Relaxed structures from a DFT study of Mo(PF3)4 adsorbed on Si-terminated hexagonal MoSi2(10-11)

They can include metastable forms and reference structures, such as a clean host or a free molecule. Learned potentials proposed many of the starting structures, and made any amorphous part.

A slab (F12Mo31P4Si70), relaxed in rev-vdW-DF2 with the first 45 atoms held:
117
Lattice="13.8718 0 0 -5.2924 12.8226 0 0 0 25" pbc="T T F"
Si 7.802 1.327 6.018
Si 2.546 1.763 6
Si 3.97 3.891 6.018
Si -1.287 4.328 6
Si 0.137 6.456 6.018
Si 8.752 6.892 6
Si -3.696 9.02 6.018
Si 4.919 9.457 6
Si 6.343 11.585 6.018
Si 1.086 12.021 6
Si 11.927 1.24 6.596
Si 8.094 3.804 6.596
Si 4.261 6.369 6.596
Si 0.429 8.933 6.596
Si -3.404 11.498 6.596
Si 5.538 2.025 7.139
Mo 0.258 2.458 7.148
Si 1.705 4.59 7.139
Mo 10.297 5.023 7.148
Si -2.128 7.154 7.139
Mo 6.464 7.587 7.148
Si 7.911 9.719 7.139
Mo 2.631 10.152 7.148
Si 4.079 12.283 7.139
Mo -1.202 12.716 7.148
Mo 9.633 1.958 7.717
Mo 5.8 4.523 7.717
Mo 1.968 7.087 7.717
Mo -1.865 9.652 7.717
Mo 8.174 12.216 7.717
Mo 7.054 0.176 8.287
Si 1.803 0.589 8.296
Mo 3.221 2.74 8.287
Si 11.842 3.153 8.296
Mo -0.612 5.305 8.287
Si 8.009 5.718 8.296
Mo 9.427 7.869 8.287
Si 4.176 8.282 8.296
Mo 5.594 10.434 8.287
Si 0.343 10.847 8.296
Si 11.172 0.112 8.839
Si 7.34 2.676 8.839
Si 3.507 5.241 8.839
Si -0.326 7.805 8.839
Si -4.159 10.37 8.839
Si 4.69 0.877 9.429
Si 13.306 1.325 9.377
Si 0.842 3.448 9.427
Si 9.475 3.889 9.373
Si 10.893 6.001 9.436
Si 5.645 6.454 9.377
Si 7.062 8.563 9.431
Si 1.802 9.019 9.374
Si 3.224 11.134 9.427
Si -2.024 11.584 9.372
Si 8.797 0.778 10.082
Si 4.96 3.343 10.087
Si 1.134 5.916 10.083
Si -2.717 8.463 10.112
Si 7.345 11.037 10.081
Mo 11.007 1.958 10.473
Mo 7.171 4.522 10.461
Mo 3.351 7.088 10.475
Mo -0.516 9.653 10.477
Mo -4.307 12.214 10.483
Si 2.412 1.559 10.575
Si -1.438 4.129 10.595
Si 8.634 6.68 10.621
Si 4.77 9.242 10.578
Si 0.943 11.812 10.596
Mo 6.535 1.489 11.171
Mo 2.692 4.05 11.174
Mo -1.112 6.638 11.179
Mo 8.901 9.178 11.191
Mo 5.078 11.74 11.171
Mo 0.07 2.232 11.609
Mo 10.099 4.775 11.605
Mo 6.283 7.341 11.617
Mo 2.445 9.912 11.607
Mo -1.378 12.479 11.608
Si 8.735 2.693 11.821
Si 4.897 5.264 11.838
Si 1.09 7.824 11.839
Si 12.562 0.159 11.852
Si -2.758 10.404 11.87
Si 4.204 2.118 12.237
Si 0.361 4.7 12.242
Si 6.54 9.818 12.211
Si 2.759 12.385 12.238
Si 10.448 7.217 12.356
Si 1.656 0.466 12.771
Si 10.256 0.99 12.837
Si 11.703 2.957 12.832
Si 6.413 3.552 12.829
Si 7.864 5.473 12.779
Si 2.599 6.11 12.834
Si 4.036 8.084 12.828
Si -1.236 8.664 12.813
Si 0.237 10.648 12.799
Si 8.808 11.195 12.807
Mo -3.537 9.038 14.353
F -2.103 5.994 15.041
F 7.286 7.496 15.152
F 7.037 9.841 15.242
F 9.408 5.818 15.274
P 10.532 6.926 15.35
P 8.194 8.764 15.373
F -2.801 12.27 15.511
F -0.4 8.106 15.597
P -3.823 11.074 15.638
P -1.558 9.183 15.665
F -0.667 10.486 15.683
F 8.716 11.922 15.728
F 10.658 6.874 16.927
F 8.212 8.704 16.952
F -1.737 9.099 17.231
F -3.683 10.887 17.202

A slab (F12Mo31P4Si70), relaxed in rev-vdW-DF2 with the first 45 atoms held:
117
Lattice="13.8718 0 0 -5.2924 12.8226 0 0 0 25" pbc="T T F"
Si 7.802 1.327 6.018
Si 2.546 1.763 6
Si 3.97 3.891 6.018
Si -1.287 4.328 6
Si 0.137 6.456 6.018
Si 8.752 6.892 6
Si -3.696 9.02 6.018
Si 4.919 9.457 6
Si 6.343 11.585 6.018
Si 1.086 12.021 6
Si 11.927 1.24 6.596
Si 8.094 3.804 6.596
Si 4.261 6.369 6.596
Si 0.429 8.933 6.596
Si -3.404 11.498 6.596
Si 5.538 2.025 7.139
Mo 0.258 2.458 7.148
Si 1.705 4.59 7.139
Mo 10.297 5.023 7.148
Si -2.128 7.154 7.139
Mo 6.464 7.587 7.148
Si 7.911 9.719 7.139
Mo 2.631 10.152 7.148
Si 4.079 12.283 7.139
Mo -1.202 12.716 7.148
Mo 9.633 1.958 7.717
Mo 5.8 4.523 7.717
Mo 1.968 7.087 7.717
Mo -1.865 9.652 7.717
Mo 8.174 12.216 7.717
Mo 7.054 0.176 8.287
Si 1.803 0.589 8.296
Mo 3.221 2.74 8.287
Si 11.842 3.153 8.296
Mo -0.612 5.305 8.287
Si 8.009 5.718 8.296
Mo 9.427 7.869 8.287
Si 4.176 8.282 8.296
Mo 5.594 10.434 8.287
Si 0.343 10.847 8.296
Si 11.172 0.112 8.839
Si 7.34 2.676 8.839
Si 3.507 5.241 8.839
Si -0.326 7.805 8.839
Si -4.159 10.37 8.839
Si 4.688 0.876 9.427
Si 13.308 1.326 9.372
Si 0.854 3.44 9.425
Si 9.475 3.887 9.377
Si 10.896 6.004 9.419
Si 5.647 6.456 9.396
Si 7.061 8.577 9.43
Si 1.806 9.019 9.38
Si 3.216 11.137 9.428
Si -2.024 11.584 9.373
Si 8.796 0.782 10.082
Si 4.963 3.343 10.077
Si 1.131 5.91 10.09
Si -2.696 8.477 10.077
Si 7.34 11.043 10.079
Mo 11.015 1.958 10.48
Mo 7.169 4.534 10.492
Mo 3.345 7.086 10.488
Mo -0.491 9.653 10.477
Mo -4.323 12.215 10.481
Si 2.391 1.548 10.576
Si -1.419 4.107 10.585
Si 8.618 6.696 10.563
Si 4.78 9.244 10.588
Si 0.942 11.825 10.601
Mo 6.543 1.511 11.213
Mo 2.716 4.05 11.182
Mo -1.134 6.601 11.165
Mo 8.911 9.177 11.168
Mo 5.072 11.738 11.167
Mo 0.077 2.211 11.61
Mo 10.125 4.786 11.605
Mo 2.439 9.927 11.616
Mo -1.392 12.467 11.607
Mo 6.285 7.338 11.671
Si 12.563 0.134 11.834
Si 8.797 2.664 11.839
Si -2.772 10.39 11.833
Si 4.845 5.312 11.879
Si 1.054 7.844 11.852
Si 4.173 2.09 12.203
Si 0.361 4.67 12.242
Si 10.423 7.252 12.227
Si 6.604 9.832 12.221
Si 2.757 12.386 12.251
Si 6.407 3.564 12.739
Si 7.988 5.548 12.741
Si 1.671 0.385 12.833
Si 11.702 2.947 12.835
Si 2.521 6.114 12.822
Si 3.997 8.111 12.792
Si -1.257 8.675 12.838
Si 0.195 10.641 12.833
Si 8.793 11.254 12.847
Si 10.287 0.961 12.858
Mo 6.25 5.322 14.619
F 8.531 7.964 14.928
F 3.964 2.795 15.125
F 6.335 8.821 15.261
F 6.176 1.968 15.426
P 7.111 7.449 15.378
P 5.393 3.333 15.54
F 8.7 3.222 15.573
P 8.051 4.628 15.883
F 9.397 5.458 15.893
F 3.886 7.615 15.933
F 3.043 5.38 16.002
P 4.432 6.133 15.97
F 7.356 7.536 16.94
F 5.162 3.273 17.102
F 7.921 4.453 17.447
F 4.71 6.093 17.524

A slab (F12Mo31P4Si70), relaxed in rev-vdW-DF2 with the first 45 atoms held:
117
Lattice="13.8718 0 0 -5.2924 12.8226 0 0 0 25" pbc="T T F"
Si 7.802 1.327 6.018
Si 2.546 1.763 6
Si 3.97 3.891 6.018
Si -1.287 4.328 6
Si 0.137 6.456 6.018
Si 8.752 6.892 6
Si -3.696 9.02 6.018
Si 4.919 9.457 6
Si 6.343 11.585 6.018
Si 1.086 12.021 6
Si 11.927 1.24 6.596
Si 8.094 3.804 6.596
Si 4.261 6.369 6.596
Si 0.429 8.933 6.596
Si -3.404 11.498 6.596
Si 5.538 2.025 7.139
Mo 0.258 2.458 7.148
Si 1.705 4.59 7.139
Mo 10.297 5.023 7.148
Si -2.128 7.154 7.139
Mo 6.464 7.587 7.148
Si 7.911 9.719 7.139
Mo 2.631 10.152 7.148
Si 4.079 12.283 7.139
Mo -1.202 12.716 7.148
Mo 9.633 1.958 7.717
Mo 5.8 4.523 7.717
Mo 1.968 7.087 7.717
Mo -1.865 9.652 7.717
Mo 8.174 12.216 7.717
Mo 7.054 0.176 8.287
Si 1.803 0.589 8.296
Mo 3.221 2.74 8.287
Si 11.842 3.153 8.296
Mo -0.612 5.305 8.287
Si 8.009 5.718 8.296
Mo 9.427 7.869 8.287
Si 4.176 8.282 8.296
Mo 5.594 10.434 8.287
Si 0.343 10.847 8.296
Si 11.172 0.112 8.839
Si 7.34 2.676 8.839
Si 3.507 5.241 8.839
Si -0.326 7.805 8.839
Si -4.159 10.37 8.839
Si 4.679 0.88 9.422
Si 13.306 1.327 9.373
Si 0.85 3.448 9.429
Si 9.474 3.89 9.378
Si 10.885 6.003 9.425
Si 5.636 6.456 9.374
Si 7.059 8.568 9.43
Si 1.807 9.008 9.413
Si 3.229 11.131 9.43
Si -2.028 11.58 9.377
Si 8.799 0.781 10.084
Si 4.968 3.343 10.08
Si 1.128 5.92 10.089
Si -2.703 8.466 10.081
Si 7.334 11.036 10.09
Mo 11.009 1.955 10.48
Mo 7.177 4.521 10.477
Mo 3.344 7.088 10.469
Mo -0.491 9.653 10.5
Mo -4.333 12.224 10.47
Si 2.393 1.553 10.587
Si -1.435 4.103 10.586
Si 8.619 6.68 10.602
Si 4.76 9.24 10.607
Si 0.951 11.814 10.555
Mo -1.142 6.588 11.138
Mo 6.534 1.482 11.169
Mo 2.706 4.049 11.164
Mo 8.908 9.182 11.18
Mo 5.067 11.734 11.182
Mo 0.068 2.212 11.612
Mo 10.111 4.781 11.613
Mo 6.286 7.341 11.614
Mo -1.389 12.484 11.595
Mo 2.418 9.896 11.676
Si 12.559 0.135 11.836
Si 8.729 2.702 11.837
Si 4.918 5.251 11.833
Si -2.754 10.389 11.854
Si 1.024 7.813 12.054
Si 4.197 2.122 12.226
Si 0.372 4.687 12.21
Si 6.582 9.811 12.236
Si 2.747 12.373 12.22
Si 10.454 7.257 12.255
Si 0.175 10.789 12.734
Si 1.665 0.39 12.833
Si 10.252 0.993 12.844
Si 11.702 2.955 12.836
Si 6.425 3.552 12.84
Si 7.878 5.511 12.833
Si 2.605 6.078 12.78
Si 4.066 8.015 12.815
Si -1.257 8.596 12.832
Si 8.81 11.253 12.831
Mo 0.455 9.236 14.722
F -0.547 5.908 15.058
F 1.433 12.538 15.095
F -0.922 12.339 15.366
P 0.366 11.441 15.517
F 1.754 6.044 15.646
P 0.485 6.988 15.577
F -2.662 10.195 15.576
F 3.489 10.539 15.718
P -1.504 9.183 15.947
F -2.408 7.879 15.962
F 3.539 8.175 15.963
P 2.479 9.348 15.967
F 0.139 6.88 17.118
F 0.53 11.645 17.079
F -1.511 9.441 17.504
F 2.373 9.484 17.536

A slab (F12Mo31P4Si70), relaxed in rev-vdW-DF2 with the first 45 atoms held:
117
Lattice="13.8718 0 0 -5.2924 12.8226 0 0 0 25" pbc="T T F"
Si 7.802 1.327 6.018
Si 2.546 1.763 6
Si 3.97 3.891 6.018
Si -1.287 4.328 6
Si 0.137 6.456 6.018
Si 8.752 6.892 6
Si -3.696 9.02 6.018
Si 4.919 9.457 6
Si 6.343 11.585 6.018
Si 1.086 12.021 6
Si 11.927 1.24 6.596
Si 8.094 3.804 6.596
Si 4.261 6.369 6.596
Si 0.429 8.933 6.596
Si -3.404 11.498 6.596
Si 5.538 2.025 7.139
Mo 0.258 2.458 7.148
Si 1.705 4.59 7.139
Mo 10.297 5.023 7.148
Si -2.128 7.154 7.139
Mo 6.464 7.587 7.148
Si 7.911 9.719 7.139
Mo 2.631 10.152 7.148
Si 4.079 12.283 7.139
Mo -1.202 12.716 7.148
Mo 9.633 1.958 7.717
Mo 5.8 4.523 7.717
Mo 1.968 7.087 7.717
Mo -1.865 9.652 7.717
Mo 8.174 12.216 7.717
Mo 7.054 0.176 8.287
Si 1.803 0.589 8.296
Mo 3.221 2.74 8.287
Si 11.842 3.153 8.296
Mo -0.612 5.305 8.287
Si 8.009 5.718 8.296
Mo 9.427 7.869 8.287
Si 4.176 8.282 8.296
Mo 5.594 10.434 8.287
Si 0.343 10.847 8.296
Si 11.172 0.112 8.839
Si 7.34 2.676 8.839
Si 3.507 5.241 8.839
Si -0.326 7.805 8.839
Si -4.159 10.37 8.839
Si 4.677 0.876 9.423
Si 13.302 1.327 9.377
Si 0.853 3.44 9.431
Si 9.472 3.883 9.409
Si 10.892 6.005 9.429
Si 5.637 6.453 9.379
Si 7.053 8.573 9.423
Si 1.809 9.019 9.376
Si 3.223 11.137 9.429
Si -2.024 11.585 9.376
Si 8.794 0.783 10.08
Si 4.969 3.345 10.077
Si 1.131 5.908 10.088
Si -2.695 8.481 10.071
Si 7.341 11.039 10.079
Mo 11 1.958 10.479
Mo 7.185 4.531 10.496
Mo 3.336 7.096 10.473
Mo -0.488 9.65 10.48
Mo -4.322 12.216 10.478
Si 2.408 1.55 10.6
Si -1.445 4.114 10.605
Si 8.608 6.679 10.57
Si 4.769 9.245 10.591
Si 0.939 11.794 10.588
Mo 6.52 1.453 11.128
Mo 2.705 4.052 11.18
Mo -1.137 6.608 11.177
Mo 8.911 9.178 11.16
Mo 5.08 11.74 11.164
Mo 0.078 2.212 11.616
Mo 6.277 7.357 11.603
Mo 2.443 9.906 11.614
Mo -1.388 12.474 11.612
Mo 10.085 4.771 11.674
Si 12.577 0.126 11.833
Si 1.063 7.828 11.838
Si -2.77 10.394 11.835
Si 4.919 5.256 11.879
Si 8.716 2.657 11.999
Si 4.24 2.129 12.238
Si 0.378 4.683 12.236
Si 10.418 7.253 12.187
Si 6.579 9.82 12.227
Si 2.754 12.384 12.207
Si 1.671 0.382 12.833
Si 10.257 0.939 12.812
Si 11.726 2.9 12.809
Si 6.454 3.481 12.795
Si 7.814 5.663 12.79
Si 2.602 6.119 12.831
Si 4.037 8.078 12.839
Si -1.245 8.688 12.841
Si 0.205 10.648 12.836
Si 8.794 11.245 12.836
Mo 8.259 3.989 14.676
F 7.038 0.741 14.926
F 11.3 5.723 15.118
F 9.474 7.25 15.112
F 5.323 2.311 15.429
P 9.748 5.722 15.421
P 6.904 2.228 15.456
F 5.265 5.138 15.692
F 9.803 1.179 16.03
P 9.792 2.762 16.033
F 11.358 2.988 15.979
P 6.813 5.167 16.023
F 6.937 6.74 16.15
F 7.02 1.866 16.994
F 9.871 5.872 16.991
F 9.64 2.946 17.592
F 6.696 4.86 17.568
